Relaxed structures from a DFT study of the etch step (*Ge)3GeH + H2O(g) + NH3(g) → (*Ge)3Ge(OH) + H2(g) + NH3(g) (H2O replacing H, with NH3 as the proton's relay) on Ge(111), with one H on each top Ge atom

They can include metastable forms, forms that only their symmetry keeps from distorting, and reference structures, such as a clean host or a free molecule. Many lattices were held, and may come from another functional. Learned potentials proposed many of the starting structures, and made any amorphous part.

A slab (54 Ge, 23 H, 1 N and 1 O atoms), relaxed in r2SCAN+rVV10 with the first 27 atoms held:
79
Lattice="11.9997 0 0 -5.9999 10.3921 0 0 0 27.5" pbc="T T F"
H 0 0 6
H 4 0 6
H 8 0 6
H -2 3.464 6
H 2 3.464 6
H 6 3.464 6
H -4 6.928 6
H 0 6.928 6
H 4 6.928 6
Ge 0 0 7.541
Ge 4 0 7.541
Ge 8 0 7.541
Ge -2 3.464 7.541
Ge 2 3.464 7.541
Ge 6 3.464 7.541
Ge -4 6.928 7.541
Ge 0 6.928 7.541
Ge 4 6.928 7.541
Ge 0 2.309 8.358
Ge 4 2.309 8.358
Ge 8 2.309 8.358
Ge -2 5.773 8.358
Ge 2 5.773 8.358
Ge 6 5.773 8.358
Ge -4 9.237 8.358
Ge 0 9.237 8.358
Ge 4 9.237 8.358
Ge 0.011 2.307 10.796
Ge 4.011 2.315 10.798
Ge 8.011 2.306 10.792
Ge -1.98 5.768 10.795
Ge 2.011 5.77 10.807
Ge 6.009 5.77 10.796
Ge -3.991 9.235 10.781
Ge 0.013 9.231 10.796
Ge 3.996 9.228 10.797
Ge 2.016 1.148 11.597
Ge 6.012 1.149 11.605
Ge 10.011 1.147 11.607
Ge 0.017 4.612 11.638
Ge 4.013 4.62 11.645
Ge 8.017 4.616 11.603
Ge -1.994 8.08 11.594
Ge 2.004 8.074 11.65
Ge 6.012 8.084 11.592
Ge 2.013 1.144 14.032
Ge 6.014 1.128 14.047
Ge 10.011 1.133 14.049
Ge 8.022 4.607 14.044
Ge -1.989 8.067 14.028
Ge 6.011 8.066 14.025
Ge 0.015 4.605 14.091
Ge 4.012 4.614 14.102
Ge 2.006 8.058 14.107
Ge 6.029 3.438 14.819
Ge 10.011 3.439 14.841
Ge -3.989 6.919 14.821
Ge -5.98 10.371 14.818
Ge -1.993 10.373 14.824
Ge 2.016 3.434 14.861
Ge -0.013 6.919 14.864
Ge 4.032 6.931 14.866
Ge 2.014 10.378 14.855
H 8.011 0.021 16.405
H 2.008 3.314 16.403
H 6.083 3.409 16.373
H 9.99 3.433 16.394
H -3.993 6.921 16.374
H -0.155 6.987 16.4
H 4.15 7.004 16.397
H -5.973 10.366 16.37
H -1.995 10.372 16.377
O 1.981 5.933 17.277
H 1.186 5.512 17.618
H 5.011 5.002 17.736
H 2.73 5.428 17.676
H 4.317 3.616 18.219
N 4.265 4.625 18.312
H 4.492 4.851 19.274

A slab (54 Ge, 23 H, 1 N and 1 O atoms), relaxed in r2SCAN+rVV10 with the first 27 atoms held:
79
Lattice="11.9997 0 0 -5.9999 10.3921 0 0 0 27.5" pbc="T T F"
H 0 0 6
H 4 0 6
H 8 0 6
H -2 3.464 6
H 2 3.464 6
H 6 3.464 6
H -4 6.928 6
H 0 6.928 6
H 4 6.928 6
Ge 0 0 7.541
Ge 4 0 7.541
Ge 8 0 7.541
Ge -2 3.464 7.541
Ge 2 3.464 7.541
Ge 6 3.464 7.541
Ge -4 6.928 7.541
Ge 0 6.928 7.541
Ge 4 6.928 7.541
Ge 0 2.309 8.358
Ge 4 2.309 8.358
Ge 8 2.309 8.358
Ge -2 5.773 8.358
Ge 2 5.773 8.358
Ge 6 5.773 8.358
Ge -4 9.237 8.358
Ge 0 9.237 8.358
Ge 4 9.237 8.358
Ge 0.002 2.302 10.794
Ge 4.001 2.305 10.796
Ge 8 2.302 10.795
Ge -2.002 5.764 10.794
Ge 2.003 5.762 10.796
Ge 5.999 5.763 10.798
Ge -3.997 9.232 10.793
Ge -0.005 9.231 10.791
Ge 4 9.228 10.793
Ge 2.003 1.147 11.616
Ge 6.001 1.146 11.61
Ge 10.002 1.145 11.608
Ge 0.001 4.611 11.61
Ge 4.002 4.61 11.631
Ge 8.001 4.61 11.619
Ge -2 8.072 11.613
Ge 1.998 8.074 11.601
Ge 6.003 8.075 11.607
Ge 9.999 1.142 14.049
Ge 1.987 8.069 14.043
Ge 2.003 1.141 14.06
Ge 5.997 1.141 14.05
Ge 0.001 4.602 14.052
Ge 4.013 4.571 14.082
Ge 7.998 4.602 14.063
Ge -2.001 8.068 14.054
Ge 6.015 8.07 14.051
Ge 10.003 3.449 14.842
Ge -0.003 6.909 14.84
Ge 4 6.9 14.794
Ge -1.996 10.376 14.845
Ge 1.999 10.377 14.828
Ge 6 10.378 14.834
Ge 1.995 3.446 14.855
Ge 6.019 3.433 14.87
Ge 8.007 6.911 14.85
H -1.987 3.443 16.392
H 1.97 3.436 16.404
H 6 3.417 16.412
H -3.985 6.929 16.398
H 0 6.912 16.39
H -1.991 10.376 16.395
H 2.008 10.375 16.381
H 5.995 10.379 16.387
O 3.993 6.818 16.612
H 3.955 7.698 17.005
H 4.161 5.121 17.855
N 4.298 4.237 18.343
H 7.082 4.595 18.327
H 3.382 3.811 18.436
H 7.732 4.901 18.527
H 4.605 4.464 19.283

A slab (54 Ge, 23 H, 1 N and 1 O atoms), relaxed in r2SCAN+rVV10 with the first 27 atoms held:
79
Lattice="11.9997 0 0 -5.9999 10.3921 0 0 0 27.5" pbc="T T F"
H 0 0 6
H 4 0 6
H 8 0 6
H -2 3.464 6
H 2 3.464 6
H 6 3.464 6
H -4 6.928 6
H 0 6.928 6
H 4 6.928 6
Ge 0 0 7.541
Ge 4 0 7.541
Ge 8 0 7.541
Ge -2 3.464 7.541
Ge 2 3.464 7.541
Ge 6 3.464 7.541
Ge -4 6.928 7.541
Ge 0 6.928 7.541
Ge 4 6.928 7.541
Ge 0 2.309 8.358
Ge 4 2.309 8.358
Ge 8 2.309 8.358
Ge -2 5.773 8.358
Ge 2 5.773 8.358
Ge 6 5.773 8.358
Ge -4 9.237 8.358
Ge 0 9.237 8.358
Ge 4 9.237 8.358
Ge 0.009 2.326 10.794
Ge 4.007 2.329 10.796
Ge 8.004 2.317 10.792
Ge -1.989 5.776 10.797
Ge 2.009 5.781 10.809
Ge 6.001 5.778 10.798
Ge -3.99 9.246 10.78
Ge 0.015 9.24 10.798
Ge 4.003 9.243 10.797
Ge 2.01 1.16 11.59
Ge 6.004 1.162 11.603
Ge 10.01 1.165 11.6
Ge 0.011 4.629 11.642
Ge 8.006 4.625 11.609
Ge -1.993 8.091 11.593
Ge 2.011 8.087 11.65
Ge 6.013 8.092 11.592
Ge 4.007 4.63 11.654
Ge 2.005 1.164 14.021
Ge 5.998 1.168 14.043
Ge 10.011 1.166 14.04
Ge -1.995 8.087 14.027
Ge 6.002 8.087 14.025
Ge 0.012 4.624 14.096
Ge 4 4.631 14.112
Ge 8.002 4.625 14.052
Ge 2.011 8.082 14.109
Ge 0.014 0.001 14.81
Ge 3.999 0.001 14.813
Ge 8.006 0.023 14.82
Ge -2 3.469 14.846
Ge -3.996 6.94 14.818
Ge 2.007 3.445 14.867
Ge 6.01 3.468 14.857
Ge -0.012 6.942 14.859
Ge 4.031 6.944 14.875
H 8.01 0.083 16.375
H 1.997 3.275 16.401
H 6.041 3.44 16.407
H 9.984 3.445 16.399
H -3.994 6.946 16.37
H -0.123 6.989 16.402
H 4.156 7.008 16.406
H -5.984 10.388 16.364
H -2.002 10.387 16.367
O 2.143 5.654 17.263
H 1.367 5.175 17.571
H 2.055 6.558 17.65
H 2.856 8.753 17.922
H 1.238 8.839 18.031
N 2.041 8.283 18.304
H 2.115 8.338 19.315

A slab (54 Ge, 23 H, 1 N and 1 O atoms), relaxed in r2SCAN+rVV10 with the first 27 atoms held:
79
Lattice="11.9997 0 0 -5.9999 10.3921 0 0 0 27.5" pbc="T T F"
H 0 0 6
H 4 0 6
H 8 0 6
H -2 3.464 6
H 2 3.464 6
H 6 3.464 6
H -4 6.928 6
H 0 6.928 6
H 4 6.928 6
Ge 0 0 7.541
Ge 4 0 7.541
Ge 8 0 7.541
Ge -2 3.464 7.541
Ge 2 3.464 7.541
Ge 6 3.464 7.541
Ge -4 6.928 7.541
Ge 0 6.928 7.541
Ge 4 6.928 7.541
Ge 0 2.309 8.358
Ge 4 2.309 8.358
Ge 8 2.309 8.358
Ge -2 5.773 8.358
Ge 2 5.773 8.358
Ge 6 5.773 8.358
Ge -4 9.237 8.358
Ge 0 9.237 8.358
Ge 4 9.237 8.358
Ge 0.002 2.307 10.792
Ge 4.002 2.32 10.799
Ge 8.002 2.309 10.793
Ge -1.998 5.772 10.792
Ge 2.01 5.767 10.8
Ge 5.991 5.767 10.8
Ge -3.996 9.236 10.79
Ge 0.005 9.238 10.792
Ge 4.002 9.235 10.792
Ge 2.006 1.152 11.601
Ge 6.002 1.155 11.606
Ge 10.003 1.152 11.608
Ge 0.004 4.617 11.605
Ge 8.001 4.619 11.606
Ge -1.993 8.082 11.604
Ge 2.004 8.078 11.609
Ge 6.005 8.079 11.603
Ge 4.001 4.618 11.668
Ge 2.002 1.156 14.038
Ge 6.005 1.157 14.046
Ge 10.001 1.151 14.05
Ge 0.003 4.614 14.043
Ge 8 4.613 14.048
Ge -1.985 8.082 14.044
Ge 5.995 8.081 14.043
Ge 3.992 4.622 14.139
Ge 2.009 8.079 14.05
Ge 4.003 0 14.824
Ge -1.995 3.463 14.828
Ge -3.992 6.931 14.812
Ge 0.011 6.921 14.835
Ge -5.992 10.388 14.825
Ge 2.001 10.388 14.832
Ge 1.98 3.448 14.862
Ge 6.011 3.456 14.859
Ge 4.006 6.946 14.872
H 4.002 -0.001 16.377
H 1.878 3.378 16.401
H 6.086 3.408 16.406
H -1.995 3.464 16.381
H 0.006 6.919 16.386
H -3.965 6.95 16.368
H 4.02 7.041 16.407
H -5.986 10.384 16.378
H 2.005 10.389 16.383
O 3.77 4.7 17.615
H 6.95 5.635 17.743
H 4.634 5.036 17.95
H 3.697 3.808 17.965
N 6.252 5.787 18.464
H 6.149 6.792 18.555
H 6.65 5.451 19.335

A slab (54 Ge, 23 H, 1 N and 1 O atoms), relaxed in r2SCAN+rVV10 with the first 27 atoms held:
79
Lattice="11.9997 0 0 -5.9999 10.3921 0 0 0 27.5" pbc="T T F"
H 0 0 6
H 4 0 6
H 8 0 6
H -2 3.464 6
H 2 3.464 6
H 6 3.464 6
H -4 6.928 6
H 0 6.928 6
H 4 6.928 6
Ge 0 0 7.541
Ge 4 0 7.541
Ge 8 0 7.541
Ge -2 3.464 7.541
Ge 2 3.464 7.541
Ge 6 3.464 7.541
Ge -4 6.928 7.541
Ge 0 6.928 7.541
Ge 4 6.928 7.541
Ge 0 2.309 8.358
Ge 4 2.309 8.358
Ge 8 2.309 8.358
Ge -2 5.773 8.358
Ge 2 5.773 8.358
Ge 6 5.773 8.358
Ge -4 9.237 8.358
Ge 0 9.237 8.358
Ge 4 9.237 8.358
Ge 0.008 2.318 10.792
Ge 4.007 2.324 10.797
Ge 8.011 2.324 10.797
Ge -2.001 5.78 10.795
Ge 2.012 5.78 10.797
Ge 6.006 5.783 10.809
Ge -4.001 9.241 10.796
Ge 0.009 9.247 10.781
Ge 4.014 9.242 10.798
Ge 2.01 1.16 11.602
Ge 6.011 1.161 11.591
Ge 10.011 1.162 11.611
Ge 0.006 4.629 11.601
Ge 4.01 4.629 11.647
Ge 8.005 4.628 11.644
Ge -1.988 8.094 11.589
Ge 2.007 8.094 11.596
Ge 6.008 8.087 11.653
Ge 2.008 1.146 14.041
Ge 6.013 1.16 14.024
Ge -0.001 4.627 14.04
Ge -1.997 8.086 14.019
Ge 2.01 8.081 14.03
Ge 10.01 1.153 14.054
Ge 4.013 4.629 14.105
Ge 8.008 4.625 14.099
Ge 6.003 8.079 14.112
Ge -1.984 3.458 14.846
Ge 1.993 3.457 14.812
Ge 0.004 6.939 14.815
Ge -1.98 10.391 14.813
Ge 2.004 10.387 14.82
Ge 0.011 0.006 14.857
Ge 6.012 3.444 14.86
Ge -3.971 6.943 14.863
Ge 3.986 6.94 14.879
H 0.021 0.04 16.407
H 6.026 3.307 16.4
H 1.927 3.42 16.368
H -1.957 3.451 16.398
H 0.003 6.938 16.367
H -3.818 7.015 16.399
H 3.867 6.994 16.41
H -1.977 10.386 16.366
H 1.997 10.384 16.372
O 6.034 5.917 17.252
H 6.871 5.58 17.587
H 3.208 4.333 17.672
H 5.343 5.344 17.665
N 3.971 4.318 18.343
H 4.205 3.34 18.482
H 3.599 4.663 19.221

A slab (54 Ge, 23 H, 1 N and 1 O atoms), relaxed in r2SCAN+rVV10 with the first 27 atoms held:
79
Lattice="11.9997 0 0 -5.9999 10.3921 0 0 0 27.5" pbc="T T F"
H 0 0 6
H 4 0 6
H 8 0 6
H -2 3.464 6
H 2 3.464 6
H 6 3.464 6
H -4 6.928 6
H 0 6.928 6
H 4 6.928 6
Ge 0 0 7.541
Ge 4 0 7.541
Ge 8 0 7.541
Ge -2 3.464 7.541
Ge 2 3.464 7.541
Ge 6 3.464 7.541
Ge -4 6.928 7.541
Ge 0 6.928 7.541
Ge 4 6.928 7.541
Ge 0 2.309 8.358
Ge 4 2.309 8.358
Ge 8 2.309 8.358
Ge -2 5.773 8.358
Ge 2 5.773 8.358
Ge 6 5.773 8.358
Ge -4 9.237 8.358
Ge 0 9.237 8.358
Ge 4 9.237 8.358
Ge 0.002 2.318 10.792
Ge 4.003 2.33 10.799
Ge 8.004 2.316 10.793
Ge -1.998 5.785 10.792
Ge 2.01 5.777 10.8
Ge 5.991 5.777 10.8
Ge -3.998 9.248 10.792
Ge 0.005 9.246 10.791
Ge 4.001 9.242 10.793
Ge 2.006 1.164 11.603
Ge 6.002 1.164 11.606
Ge 10.005 1.159 11.608
Ge 0.003 4.628 11.606
Ge 8.002 4.628 11.602
Ge -1.995 8.095 11.605
Ge 2.002 8.088 11.611
Ge 6.005 8.089 11.607
Ge 4.001 4.628 11.668
Ge 2.002 1.17 14.04
Ge 6.008 1.167 14.046
Ge 0.003 4.624 14.045
Ge 8.004 4.621 14.042
Ge -1.982 8.097 14.045
Ge 5.995 8.089 14.048
Ge 10.004 1.159 14.05
Ge 3.996 4.626 14.138
Ge 2.009 8.086 14.051
Ge 0.011 0.006 14.828
Ge 4.004 0.015 14.827
Ge 8.003 0.002 14.832
Ge -1.994 3.47 14.829
Ge -3.987 6.938 14.805
Ge 0.011 6.93 14.836
Ge 1.981 3.46 14.865
Ge 6.018 3.466 14.858
Ge 4.005 6.95 14.871
H 0.017 0 16.381
H 4.004 0.011 16.38
H 8.006 0.001 16.384
H 1.881 3.39 16.403
H 6.099 3.422 16.404
H -1.995 3.47 16.381
H -3.955 6.946 16.363
H 0.006 6.93 16.387
H 4.011 7.039 16.407
O 3.788 4.63 17.601
H 6.622 6.316 17.666
H 3.828 3.732 17.944
H 4.6 5.07 17.945
N 6.064 6.071 18.479
H 5.729 6.943 18.875
H 6.701 5.663 19.155

A slab (54 Ge, 18 H and 1 O atoms), relaxed in r2SCAN+rVV10 with the first 27 atoms held:
73
Lattice="11.9997 0 0 -5.9999 10.3921 0 0 0 27.5" pbc="T T F"
H 0 0 6
H 4 0 6
H 8 0 6
H -2 3.464 6
H 2 3.464 6
H 6 3.464 6
H -4 6.928 6
H 0 6.928 6
H 4 6.928 6
Ge 0 0 7.541
Ge 4 0 7.541
Ge 8 0 7.541
Ge -2 3.464 7.541
Ge 2 3.464 7.541
Ge 6 3.464 7.541
Ge -4 6.928 7.541
Ge 0 6.928 7.541
Ge 4 6.928 7.541
Ge 0 2.309 8.358
Ge 4 2.309 8.358
Ge 8 2.309 8.358
Ge -2 5.773 8.358
Ge 2 5.773 8.358
Ge 6 5.773 8.358
Ge -4 9.237 8.358
Ge 0 9.237 8.358
Ge 4 9.237 8.358
Ge 0.002 2.313 10.796
Ge 3.999 2.31 10.795
Ge 7.998 2.308 10.795
Ge -2.001 5.771 10.795
Ge 2 5.777 10.796
Ge 6 5.772 10.795
Ge -3.998 9.243 10.793
Ge -0.002 9.239 10.794
Ge 4 9.24 10.794
Ge 2.001 1.157 11.619
Ge 6 1.154 11.616
Ge 10.003 1.156 11.612
Ge 0.003 4.62 11.617
Ge 4 4.618 11.614
Ge 8 4.616 11.613
Ge -2 8.08 11.611
Ge 2.001 8.086 11.612
Ge 6.003 8.083 11.603
Ge 6.016 8.082 14.047
Ge 2.006 1.153 14.063
Ge 6 1.154 14.059
Ge 10.003 1.155 14.054
Ge 0.004 4.618 14.061
Ge 4.002 4.594 14.06
Ge 8 4.614 14.055
Ge -1.994 8.077 14.053
Ge 1.998 8.085 14.057
Ge 8.004 0.002 14.841
Ge -1.996 3.464 14.844
Ge -3.989 6.922 14.841
Ge 0.004 6.926 14.849
Ge 4.011 6.909 14.805
Ge -5.996 10.39 14.839
Ge -1.995 10.383 14.845
Ge 1.998 3.458 14.858
Ge 6.008 3.457 14.857
H 8.009 0.002 16.392
H -1.995 3.458 16.394
H 2.002 3.452 16.406
H 6.013 3.452 16.405
H -3.986 6.923 16.391
H -0.002 6.928 16.397
H -1.99 10.379 16.395
H 6.002 10.384 16.392
O 4.014 6.768 16.608
H 4.197 7.62 17.02

A slab (54 Ge, 18 H and 1 O atoms), relaxed in r2SCAN+rVV10 with the first 27 atoms held:
73
Lattice="11.9997 0 0 -5.9999 10.3921 0 0 0 27.5" pbc="T T F"
H 0 0 6
H 4 0 6
H 8 0 6
H -2 3.464 6
H 2 3.464 6
H 6 3.464 6
H -4 6.928 6
H 0 6.928 6
H 4 6.928 6
Ge 0 0 7.541
Ge 4 0 7.541
Ge 8 0 7.541
Ge -2 3.464 7.541
Ge 2 3.464 7.541
Ge 6 3.464 7.541
Ge -4 6.928 7.541
Ge 0 6.928 7.541
Ge 4 6.928 7.541
Ge 0 2.309 8.358
Ge 4 2.309 8.358
Ge 8 2.309 8.358
Ge -2 5.773 8.358
Ge 2 5.773 8.358
Ge 6 5.773 8.358
Ge -4 9.237 8.358
Ge 0 9.237 8.358
Ge 4 9.237 8.358
Ge 0.002 2.314 10.796
Ge 3.999 2.311 10.794
Ge 7.999 2.308 10.794
Ge -2 5.772 10.794
Ge 2 5.778 10.794
Ge 6.002 5.774 10.795
Ge -3.997 9.243 10.794
Ge 0 9.238 10.792
Ge 4.002 9.239 10.793
Ge 2.001 1.159 11.619
Ge 6.001 1.153 11.614
Ge 10.003 1.156 11.611
Ge 0.004 4.622 11.617
Ge 4 4.62 11.61
Ge 8.002 4.617 11.611
Ge -1.998 8.082 11.612
Ge 2.003 8.087 11.609
Ge 6.004 8.084 11.609
Ge 2.007 1.157 14.063
Ge 6.004 1.156 14.057
Ge 10.005 1.157 14.054
Ge 0.006 4.62 14.061
Ge 4.002 4.595 14.052
Ge 8.004 4.621 14.053
Ge -1.992 8.082 14.054
Ge 1.998 8.083 14.053
Ge 6.013 8.083 14.053
Ge 0.007 0.001 14.84
Ge 8.009 0 14.837
Ge -1.995 3.467 14.843
Ge 6.011 3.462 14.846
Ge -3.988 6.928 14.844
Ge 0.005 6.929 14.848
Ge 4.007 6.906 14.807
Ge -1.992 10.389 14.845
Ge 2.001 3.461 14.857
H -1.995 3.462 16.393
H 2.009 3.457 16.405
H 6.011 3.457 16.394
H -3.983 6.924 16.393
H 0.002 6.932 16.397
H -5.997 10.39 16.393
H -1.989 10.385 16.395
H 2.013 10.389 16.39
O 4.007 6.744 16.608
H 4.032 7.604 17.043

A slab (54 Ge, 18 H and 1 O atoms), relaxed in r2SCAN+rVV10 with the first 27 atoms held:
73
Lattice="11.9997 0 0 -5.9999 10.3921 0 0 0 27.5" pbc="T T F"
H 0 0 6
H 4 0 6
H 8 0 6
H -2 3.464 6
H 2 3.464 6
H 6 3.464 6
H -4 6.928 6
H 0 6.928 6
H 4 6.928 6
Ge 0 0 7.541
Ge 4 0 7.541
Ge 8 0 7.541
Ge -2 3.464 7.541
Ge 2 3.464 7.541
Ge 6 3.464 7.541
Ge -4 6.928 7.541
Ge 0 6.928 7.541
Ge 4 6.928 7.541
Ge 0 2.309 8.358
Ge 4 2.309 8.358
Ge 8 2.309 8.358
Ge -2 5.773 8.358
Ge 2 5.773 8.358
Ge 6 5.773 8.358
Ge -4 9.237 8.358
Ge 0 9.237 8.358
Ge 4 9.237 8.358
Ge 0.004 2.308 10.797
Ge 4.003 2.305 10.795
Ge 8.002 2.308 10.798
Ge -1.999 5.77 10.798
Ge 2.001 5.774 10.796
Ge 6.004 5.77 10.797
Ge -3.994 9.237 10.797
Ge 0.001 9.238 10.795
Ge 4.005 9.236 10.796
Ge 2.004 1.154 11.62
Ge 6.004 1.152 11.621
Ge 10.004 1.153 11.618
Ge 0.004 4.617 11.617
Ge 4.001 4.615 11.607
Ge 8.004 4.615 11.623
Ge -1.994 8.079 11.618
Ge 2.003 8.083 11.612
Ge 6.007 8.08 11.613
Ge 2.002 1.154 14.065
Ge 6.002 1.154 14.065
Ge 10.001 1.151 14.063
Ge -0.001 4.616 14.062
Ge 4.003 4.609 14.052
Ge 8 4.617 14.068
Ge -1.999 8.082 14.063
Ge 1.994 8.089 14.056
Ge 6.022 8.092 14.058
Ge 2.002 3.463 14.847
Ge 0.001 6.926 14.847
Ge 4.017 6.934 14.806
Ge 0.003 0.003 14.858
Ge 4.004 -0.001 14.852
Ge 8.001 0 14.856
Ge 6.002 3.461 14.854
Ge 10.001 3.46 14.852
Ge -3.992 6.925 14.856
H 0.011 0.001 16.406
H -1.991 3.459 16.403
H 2.006 3.467 16.4
H 6.001 3.456 16.403
H -3.986 6.928 16.405
H 0.009 6.923 16.399
H -1.993 10.387 16.402
H 2.002 10.39 16.405
O 4.136 6.999 16.608
H 3.392 6.555 17.031

A slab (54 Ge, 18 H and 1 O atoms), relaxed in r2SCAN+rVV10 with the first 27 atoms held:
73
Lattice="11.9997 0 0 -5.9999 10.3921 0 0 0 27.5" pbc="T T F"
H 0 0 6
H 4 0 6
H 8 0 6
H -2 3.464 6
H 2 3.464 6
H 6 3.464 6
H -4 6.928 6
H 0 6.928 6
H 4 6.928 6
Ge 0 0 7.541
Ge 4 0 7.541
Ge 8 0 7.541
Ge -2 3.464 7.541
Ge 2 3.464 7.541
Ge 6 3.464 7.541
Ge -4 6.928 7.541
Ge 0 6.928 7.541
Ge 4 6.928 7.541
Ge 0 2.309 8.358
Ge 4 2.309 8.358
Ge 8 2.309 8.358
Ge -2 5.773 8.358
Ge 2 5.773 8.358
Ge 6 5.773 8.358
Ge -4 9.237 8.358
Ge 0 9.237 8.358
Ge 4 9.237 8.358
Ge 0.005 2.316 10.795
Ge 4 2.319 10.797
Ge 7.997 2.314 10.793
Ge -1.997 5.775 10.795
Ge 2.004 5.783 10.796
Ge 6.004 5.776 10.796
Ge -3.998 9.246 10.793
Ge 0.004 9.243 10.792
Ge 4.005 9.243 10.793
Ge 2.004 1.162 11.619
Ge 6.003 1.158 11.61
Ge 10.002 1.16 11.606
Ge 0.007 4.625 11.615
Ge 4.002 4.627 11.622
Ge 8.004 4.624 11.615
Ge -1.994 8.086 11.609
Ge 2.006 8.091 11.612
Ge 6.005 8.083 11.609
Ge 10 1.156 14.048
Ge 2.006 1.159 14.062
Ge 6.002 1.155 14.052
Ge 0.01 4.619 14.056
Ge 4.008 4.598 14.07
Ge 8.01 4.624 14.056
Ge -1.995 8.082 14.051
Ge 1.997 8.082 14.054
Ge 6.007 8.084 14.052
Ge 0.003 0.002 14.832
Ge -1.99 3.464 14.839
Ge 6.019 3.457 14.847
Ge -3.993 6.931 14.845
Ge 0.001 6.926 14.845
Ge 4.003 6.912 14.819
Ge -1.994 10.387 14.842
Ge 2.004 10.391 14.833
Ge 2.002 3.461 14.858
H 8.005 0.001 16.387
H 6.028 3.445 16.396
H -1.986 3.456 16.388
H 1.995 3.454 16.407
H -3.983 6.933 16.392
H 0 6.928 16.393
H -1.986 10.383 16.39
H 5.999 10.391 16.385
O 4.008 6.778 16.622
H 3.975 7.646 17.039
